Relaxed structures: amorphous W50Al29Ni21

A learned potential made each cell by melting and quenching, and DFT then relaxed it at 0 K.

A cell of the glass, with its volume free (Al28Ni21W49), relaxed in r2SCAN:
98
Lattice="11.2642 0 0 0 11.2642 0 0 0 11.2642" pbc="T T T"
W 0.652 0.881 0.152
Ni 5.077 10.007 0.157
Al 9.161 2.514 0.349
W 11.102 6.517 0.505
Al 2.299 2.75 0.859
W 7.063 0.912 1.011
W 0.057 9.405 1.047
Ni 4.271 1.217 1.091
W 7.796 9.545 1.276
Ni 7.222 3.726 1.357
W 2.04 7.666 1.387
Al 2.994 10.236 1.436
W 4.673 3.781 1.508
Ni 5.454 8.125 1.655
Ni 8.993 7.443 1.771
Al 6.961 6.207 1.868
Al 4.135 6.252 2.034
W 9.938 0.259 2.123
W 9.608 4.794 2.248
W 11.199 2.779 2.419
W 1.767 4.909 2.413
Al 5.43 10.548 2.388
W 1.262 0.629 2.791
Al 8.563 2.344 2.948
Al 11.045 7.2 3.045
Ni 3.035 2.477 3.075
W 5.608 1.923 3.297
Ni 9.638 9.267 3.429
W 1.42 9.357 3.437
W 7.743 11.136 3.519
W 4.156 8.504 3.707
Ni 3.482 11.148 3.705
W 7.001 4.233 3.824
W 7.045 8.593 3.83
Ni 4.143 4.7 3.897
W 8.675 6.224 4.179
W 2.242 6.802 4.225
Al 0.162 4.989 4.475
Ni 1.136 2.74 4.62
W 10.167 0.766 4.733
Al 5.762 6.357 4.872
W 5.602 10.928 5.016
W 7.348 1.835 5.334
W 9.483 3.484 5.299
Al 3.283 1.638 5.374
W 1.337 11.178 5.389
W 11.077 8.743 5.451
Al 5.224 3.381 5.595
Al 2.656 8.88 5.753
Al 2.702 4.407 5.877
W 8.386 10.184 5.957
Ni 3.789 6.631 6.19
W 7.963 7.538 6.216
W 5.538 8.763 6.344
Al 10.119 6.013 6.529
W 7.478 4.855 6.579
W 0.289 2.153 6.795
Ni 3.698 10.748 6.912
Ni 0.657 4.577 6.971
Ni 1.209 7.067 7.005
Al 8.952 1.518 7.207
Al 10.728 10.864 7.172
W 6.462 0.065 7.477
Ni 1.389 9.511 7.595
Ni 6.463 2.575 7.722
Al 4.226 1.688 7.877
Al 4.962 4.489 7.859
W 10.247 8.336 7.908
Al 3.245 8.091 8.042
W 1.734 0.625 8.233
W 5.743 6.92 8.248
Al 7.574 8.956 8.334
W 9.71 3.86 8.44
W 2.791 5.642 8.608
Ni 8.943 10.785 8.584
W 8.397 6.433 8.674
W 5.083 9.573 8.949
Al 1.463 3.324 8.994
W 11.168 5.848 9.135
W 10.619 1.507 9.282
Al 7.19 4.203 9.28
Al 7.788 1.516 9.558
Ni 0.071 10.175 9.556
Al 1.146 7.965 9.829
Al 5.228 0.719 10.148
Al 3.94 3.479 10.055
Al 2.542 10.135 10.132
Ni 2.914 1.359 10.167
Ni 7.104 10.461 10.156
W 9.475 8.278 10.44
W 3.921 7.682 10.6
Ni 6.063 2.81 10.742
W 6.775 7.904 10.689
W 5.474 5.537 10.809
W 9.391 11.054 10.979
W 2.345 5.339 11.097
W 8.818 5.455 11.065
W 0.009 3.885 11.232

A cell of the glass, with its volume free (Al30Ni21W51), relaxed in r2SCAN:
102
Lattice="11.4297 0 0 0 11.4297 0 0 0 11.4297" pbc="T T T"
Al 2.811 6.061 0.067
W 10.576 9.304 0.125
Al 5.394 0.132 0.542
Al 9.508 5.199 0.551
Al 7.976 8.48 0.559
Al 2.917 3.549 0.702
Ni 7.465 3.575 0.746
Al 1.172 10.962 0.679
Ni 3.11 1.082 1.078
W 5.053 5.038 1.053
W 4.616 7.656 1.118
Al 3.505 10.095 1.334
Al 0.845 2.347 1.431
W 10.166 0.542 1.474
W 1.669 8.074 1.577
W 7.477 1.028 1.845
W 10.241 7.425 1.813
W 5.215 2.525 1.872
W 0.743 5.183 1.964
W 9.58 3.046 2.246
W 6.063 9.645 2.331
Ni 7.752 7.34 2.622
W 8.733 9.892 2.639
Al 7.435 4.977 2.657
W 3.151 6.086 2.801
W 11.26 9.672 3.125
W 1.59 0.486 3.232
W 2.905 2.915 3.181
W 4.641 0.348 3.279
Ni 3.728 8.702 3.278
Ni 5.238 4.443 3.675
W 5.521 6.944 3.747
W 6.973 2.506 3.941
Al 10.259 5.199 3.873
Al 0.771 7.142 3.948
W 9.554 1.004 4.004
W 0.222 2.76 3.955
Al 9.566 7.784 4.336
W 6.988 11.384 4.453
Al 2.05 9.509 4.58
W 1.905 4.773 4.706
W 7.196 8.707 4.706
Ni 9.094 3.48 4.985
W 4.81 9.791 5.24
W 7.659 5.974 5.331
Al 4.301 3.13 5.435
Al 3.38 7.196 5.36
W 9.282 10.286 5.382
W 0.451 11.36 5.48
Al 3.117 0.547 5.564
Ni 5.099 5.499 5.935
Ni 1.831 2.481 5.954
Ni 6.759 3.68 6.038
W 11.352 8.624 6.113
Ni 11.314 4.28 6.226
Ni 5.54 1.26 6.337
Al 10.689 2.03 6.273
Al 8.02 1.471 6.466
W 10.041 6.291 6.535
W 5.818 7.796 6.736
Al 1.263 6.295 6.938
Ni 2.984 4.494 7.044
W 6.753 10.355 7.073
W 8.661 8.316 7.175
Al 8.741 4.05 7.285
Al 2.071 9.7 7.354
Ni 4.09 11.046 7.497
Al 5.256 3.942 7.763
Al 10.429 10.709 7.772
W 1.173 0.842 7.929
Al 3.98 6.403 8.025
Al 3.622 1.915 8.064
W 7.201 6.053 8.099
W 1.119 3.477 8.289
Ni 7.058 2.525 8.496
Ni 8.383 0.312 8.691
W 10.021 2.296 8.728
W 0.001 7.985 8.713
Al 4.52 9.084 8.713
W 10.729 5.233 8.935
Ni 1.857 6.07 9.202
W 5.949 0.212 9.265
Al 6.957 8.527 9.386
Ni 9.165 9.538 9.425
Al 0.932 10.264 9.617
W 3.463 4.19 9.716
Ni 8.567 4.33 9.856
W 9.176 7.085 9.967
W 3.373 11.174 9.979
Al 6.2 4.349 10.077
Ni 4.964 6.904 10.09
W 10.434 0.344 10.321
W 1.721 1.781 10.264
Al 7.927 1.911 10.603
W 4.784 2.227 10.574
W 2.581 8.542 10.603
Ni 1.026 4.372 10.848
Ni 5.416 9.4 10.991
W 10.458 2.963 11.092
W 0.304 6.714 11.091
W 7.905 10.86 11.27
W 7.109 6.232 11.42

A cell of the glass, with its volume free (Al28Ni21W49), relaxed in r2SCAN:
98
Lattice="11.2545 0 0 0 11.2545 0 0 0 11.2545" pbc="T T T"
W 9.471 7.394 0.042
Ni 7.059 6.53 0.166
Al 4.629 9.966 0.198
Ni 8.694 4.721 0.261
Al 2.812 1.462 0.49
W 3.112 4.48 0.598
Al 3.269 7.403 0.823
W 10.446 9.739 0.757
Al 11.068 5.376 0.898
Ni 0.796 7.514 0.937
W 1.963 9.847 0.932
W 0.173 0.827 1.156
W 7.638 2.253 1.211
W 5.003 2.806 1.479
Ni 0.985 3.406 1.503
W 5.187 5.657 1.541
Ni 5.768 8.112 1.57
Ni 6.419 10.548 1.897
Al 8.226 6.169 2.24
Ni 4.125 0.58 2.337
W 8.317 8.913 2.282
W 9.529 3.599 2.38
W 9.107 0.427 2.518
Al 1.947 5.787 2.559
Al 4.018 9.529 2.7
Al 2.665 2.562 2.935
Al 6.769 3.949 3.073
W 10.642 7.036 3.103
W 1.603 8.466 3.211
Al 1.856 11.164 3.188
Al 6.314 1.162 3.332
Ni 3.972 7.176 3.272
W 0.063 1.942 3.501
Ni 6.366 6.32 3.764
Al 10.426 9.654 3.765
Al 0.033 4.592 3.921
W 4.17 4.74 3.883
Al 6.104 8.807 3.932
Ni 4.512 2.338 4.395
W 8.511 2.342 4.51
W 8.702 5.013 4.676
W 8.51 7.763 4.661
W 7.852 10.689 4.725
W 4.315 11.059 4.995
Ni 10.317 0.298 5.138
Al 1.617 6.51 5.072
W 2.115 3.798 5.27
W 3.695 8.414 5.372
W 1.99 1.147 5.488
W 1.164 9.878 5.515
W 6.273 4.295 5.666
Ni 10.865 7.847 5.842
W 10.874 2.73 5.946
W 6.462 1.415 6
Al 6.192 7.07 6.057
Al 3.854 5.832 6.449
W 10.763 5.311 6.472
W 5.988 9.766 6.584
W 9.131 9.544 6.698
W 4.158 3.205 6.805
Ni 8.366 6.495 6.947
W 8.938 1.178 7.215
W 8.505 3.881 7.24
W 3.02 9.92 7.39
W 0.144 0.465 7.566
W 1.943 7.322 7.568
W 1.658 4.731 7.809
Ni 4.623 7.731 7.804
Al 4.655 0.651 7.858
Al 0.338 9.234 7.854
Al 2.227 1.922 7.984
W 5.932 5.287 8.172
W 6.305 2.673 8.325
Al 10.139 7.238 8.412
W 7.284 8.315 8.381
Al 10.865 2.961 8.519
W 7.237 11.228 8.649
Ni 5.15 9.774 9.132
Ni 10.355 5.022 9.421
W 3.582 5.693 9.385
Al 8.152 5.764 9.398
W 9.465 9.783 9.377
W 3.921 3.034 9.692
W 2.856 8.568 9.708
Ni 3.357 0.138 9.829
W 8.311 2.817 9.822
Al 1.056 10.714 9.893
Ni 1.19 1.742 10.027
Al 1.09 6.339 10.046
W 10.017 0.857 10.083
Ni 0.318 8.481 10.054
Ni 1.359 4.056 10.233
Al 5.332 7.493 10.173
Al 5.768 1.152 10.633
W 6.087 4.18 10.725
W 7.414 9.037 10.989
Al 10.564 3.119 11.15
Ni 8.006 0.117 11.244

A cell of the glass, with its volume free (Al30Ni21W51), relaxed in r2SCAN:
102
Lattice="11.4201 0 0 0 11.4201 0 0 0 11.4201" pbc="T T T"
Al 10.217 2.226 0.214
Ni 0.924 8.09 0.202
Ni 0.868 1.094 0.484
W 8.128 6.515 0.465
Ni 3.434 0.016 0.622
W 7.632 1.648 0.643
W 7.626 9.886 0.715
W 9.915 8.83 0.751
W 0.723 3.937 1.054
Ni 6.771 4.206 1.09
Al 10.815 6.392 1.125
Al 9.704 0.073 1.305
Ni 5.657 6.428 1.281
W 2.856 8.982 1.436
W 2.849 2.367 1.697
W 9.279 4.19 1.724
Al 1.929 6.372 1.815
W 0.693 10.458 1.754
Al 4.612 4.426 1.994
Al 5.27 1.15 2.232
Al 5.046 9.961 2.315
W 7 8.161 2.553
Al 0.249 1.977 2.796
Al 2.778 0.119 3.035
Al 7.192 2.801 3.02
Al 7.013 5.448 3.131
W 4.283 7.208 3.092
Ni 11.416 5.402 3.156
W 9.232 6.901 3.211
W 9.541 9.794 3.221
Ni 9.183 1.429 3.282
W 0.253 8.219 3.275
W 2.334 4.266 3.403
W 7.222 10.992 3.478
Ni 4.637 2.776 3.815
W 2.715 9.139 4.086
W 9.362 4.178 4.274
W 0.361 10.958 4.268
W 4.727 0.176 4.849
W 4.43 5.089 4.802
W 1.875 6.54 4.759
W 5.425 9.052 4.821
W 2.206 2.106 4.893
Ni 11.014 1.784 5.032
Ni 6.224 6.71 5.004
Ni 6.737 3.98 5.149
W 8.155 8.617 5.106
Al 7.192 1.59 5.32
Ni 9.185 11.396 5.333
W 0.375 4.163 5.361
W 10.713 6.587 5.425
Al 10.441 9.388 5.789
Ni 2.39 11.152 5.85
Al 4.922 2.785 6.156
W 8.22 5.707 6.169
Al 6.866 10.657 6.283
Al 9.452 2.539 6.447
W 3.928 7.316 6.429
W 1.402 8.776 6.386
W 2.756 4.224 6.565
Al 0.007 0.17 6.832
W 6.781 8.108 7.196
W 4.128 9.864 7.245
Ni 5.52 0.877 7.339
W 5.636 5.384 7.304
Ni 8.081 0.889 7.548
Al 3.106 1.352 7.488
W 1.007 6.134 7.504
W 9.661 7.63 7.543
Ni 8.802 10.016 7.544
Al 0.454 2.758 7.634
Al 7.248 3.327 7.579
W 9.969 4.81 8.019
Ni 1.778 10.727 8.324
Al 3.39 5.726 8.74
Al 10.981 9.607 8.815
W 4.694 3.252 8.883
Ni 2.195 3.751 8.895
Al 5.019 7.668 8.949
W 6.422 10.161 8.941
W 2.072 8.083 8.993
W 9.363 2.338 9.099
W 7.718 6.2 9.064
Ni 4.308 0.431 9.411
Al 6.651 1.419 9.404
Al 0.025 0.721 9.548
W 8.376 8.66 9.704
W 10.523 7.158 9.986
Ni 0.359 3.017 10.062
W 8.748 11.251 10.079
Al 2.557 1.743 10.292
W 7.558 3.798 10.259
Al 4.04 9.62 10.286
W 1.142 5.635 10.437
W 5.494 5.364 10.515
W 9.966 4.713 10.643
Al 1.584 10.336 10.692
Ni 6.068 8.151 11.037
W 3.483 7.063 11.115
Al 3.111 4.21 11.157
Al 5.699 11.348 11.301
W 5.078 2.517 11.394

A cell of the glass, with its volume free (Al28Ni21W49), relaxed in r2SCAN:
98
Lattice="11.2547 0 0 0 11.2547 0 0 0 11.2547" pbc="T T T"
Al 10.519 1.308 0.083
Ni 10.657 8.298 0.44
Al 1.741 9.047 0.357
W 3.669 3.137 0.663
W 3.759 5.906 0.787
W 6.252 9.788 1.002
Ni 6.289 2.696 1.068
Al 1.408 4.575 1.125
W 8.158 4.432 1.305
W 8.362 7.522 1.262
Ni 3.869 8.403 1.298
W 9.034 10.337 1.34
Ni 10.646 3.242 1.571
W 10.333 5.888 1.72
W 3.647 11.106 1.794
W 5.933 7.097 1.941
W 0.528 10.849 1.911
Al 8.728 1.828 2.043
W 1.645 2.138 2.01
Al 1.594 6.975 2.005
W 5.359 4.662 2.582
W 6.52 0.47 2.679
Al 10.551 8.539 2.876
W 4.438 2.24 3.06
W 2.364 9.232 3.176
Ni 7.022 3.082 3.285
Ni 7.832 5.811 3.32
W 2.88 4.578 3.352
Ni 3.716 6.98 3.379
Ni 9.343 3.874 3.538
W 5.189 9.129 3.47
W 7.783 8.605 3.576
W 10.975 1.725 3.72
Al 0.326 4.407 3.674
Ni 2.032 0.494 3.842
W 9.303 10.914 3.851
Al 4.147 0.057 4.517
Al 9.794 6.246 4.47
Al 5.954 6.585 4.542
W 1.026 7.298 4.585
W 8.414 1.836 4.834
Al 0.503 10.237 4.835
Ni 6.749 10.694 4.855
W 1.864 2.577 5.109
W 4.485 4.218 5.342
W 9.6 8.888 5.441
W 5.959 1.888 5.469
W 7.646 4.352 5.477
W 3.504 6.655 5.847
Ni 8.079 6.84 6.046
Al 2.782 9.194 5.969
W 10.295 3.614 6.055
W 1.348 5.131 6.06
Al 6.584 8.687 6.188
W 10.536 1.006 6.36
W 1.903 0.259 6.82
Al 3.856 1.955 6.844
Ni 5.827 6.089 6.82
W 5.024 10.721 6.825
Al 7.888 11.141 6.8
Al 10.406 6.893 7.014
Ni 8.085 2.375 7.292
Al 6.035 3.842 7.597
Al 11.007 9.866 7.553
Al 1.106 2.678 7.654
Ni 8.701 8.967 7.71
Al 3.21 4.415 7.756
W 4.43 8.432 8.02
W 8.624 4.858 8.063
Al 1.953 6.939 8.154
Al 7.243 7.243 8.381
W 6.09 1.364 8.477
W 0.07 4.979 8.569
Ni 9.107 0.04 8.775
Al 9.941 2.421 8.759
Ni 3.844 0.053 8.869
Ni 0.406 0.714 8.909
W 2.039 9.66 8.854
W 4.799 6.043 9.063
Ni 10.977 8.022 9.121
W 6.444 10.193 9.182
Al 3.299 2.218 9.383
Ni 5.065 3.665 9.811
W 7.525 3.236 9.999
Ni 2.655 4.895 10.014
W 9.087 6.495 10.199
Ni 3.096 7.547 10.201
W 8.513 9.059 10.263
Al 10.959 10.209 10.337
W 1.021 2.991 10.355
W 5.891 7.785 10.602
Al 4.071 9.759 10.606
Al 10.007 4.163 10.735
W 0.701 6.383 10.701
W 2.022 0.462 10.935
W 7.769 0.741 10.929
W 5.108 0.948 11.036
Al 6.194 5.231 11.189

A cell of the glass, with its volume free (Al30Ni21W51), relaxed in r2SCAN:
102
Lattice="11.3977 0 0 0 11.3977 0 0 0 11.3977" pbc="T T T"
W 0.054 1.92 0.202
Al 6.618 3.892 0.195
Al 0.403 6.224 0.198
W 4.39 0.183 0.442
W 5.499 6.612 0.396
W 9.893 4.145 0.451
Ni 10.837 10.563 0.471
W 1.462 8.698 0.672
W 8.837 1.482 0.952
W 3.943 4.542 1.013
Al 2.724 2.133 1.129
W 8.023 6.012 1.075
W 9.964 7.934 1.172
Al 7.133 8.534 1.314
W 4.122 9.072 1.312
Al 1.573 11.214 1.405
Ni 3.041 6.785 1.83
W 1.391 4.399 1.877
W 6.458 11.017 1.931
W 5.846 2.176 2.059
W 9.113 10.263 2.223
Ni 10.877 0.548 2.587
W 8.144 3.731 2.565
Al 10.65 2.842 2.699
W 5.762 4.802 2.773
W 10.236 5.452 2.823
Ni 0.149 9.514 2.753
Al 3.684 0.051 2.989
Ni 1.449 1.89 3.111
W 0.79 7.018 3.064
W 5.396 7.399 3.193
Al 3.449 3.101 3.31
W 8.363 1.268 3.627
W 2.657 8.823 3.616
Ni 9.773 8.044 3.686
Al 3.321 5.69 3.921
Al 7.512 9.103 3.861
Al 7.907 6.31 3.993
Ni 5.23 9.775 3.98
W 1.313 11.118 4.348
W 5.713 0.976 4.392
W 0.988 4.273 4.451
W 9.799 10.683 4.68
Al 11.089 1.742 5.025
Al 6.935 3.409 5.046
Ni 4.597 3.48 5.167
W 9.508 3.859 5.179
Ni 5.605 5.714 5.162
Al 0.158 8.83 5.334
W 10.466 6.228 5.429
W 4.039 7.843 5.628
W 3.7 10.779 5.7
Al 2.579 1.985 5.756
W 1.686 6.786 5.797
W 6.938 10.711 5.949
Ni 8.164 1.481 6.048
W 6.529 8.035 6.056
W 8.969 8.457 6.102
W 7.713 5.679 6.618
W 3.128 4.869 6.69
W 5.157 1.439 6.935
W 0.682 3.699 6.948
W 0.63 11.374 6.858
Al 9.34 11.072 7.119
Al 5.614 4.099 7.241
W 2.066 9.264 7.271
Al 9.902 2.201 7.512
Ni 5.343 6.305 7.489
Ni 7.793 3.261 7.604
Ni 11.248 7.166 7.606
W 5.134 9.827 7.77
Al 9.88 4.923 7.914
Ni 10.734 9.433 7.982
Al 2.976 0.228 8.118
Al 3.389 7.211 8.223
Al 8.898 7.236 8.408
W 3.359 2.869 8.516
W 7.797 9.553 8.547
W 7.301 0.57 8.557
W 1.365 5.476 8.732
W 0.848 1.796 8.771
Al 5.945 7.587 9.241
Al 6.047 2.761 9.261
Ni 4.865 0.599 9.447
W 7.331 5.248 9.353
Al 1.081 8.03 9.462
W 10.035 0.307 9.616
Ni 10.951 3.738 9.576
W 4.546 5.059 9.665
W 0.958 10.654 9.844
Al 8.641 2.751 9.909
Al 3.343 9.586 9.984
Al 10.131 8.89 10.161
Ni 9.848 6.113 10.261
Ni 2.575 1.065 10.437
Al 5.882 9.886 10.522
W 1.943 3.83 10.644
Ni 7.906 7.784 10.563
Ni 4.452 2.617 10.937
Al 2.907 6.696 10.894
Ni 6.646 1.17 11.046
W 8.3 10.469 11.177
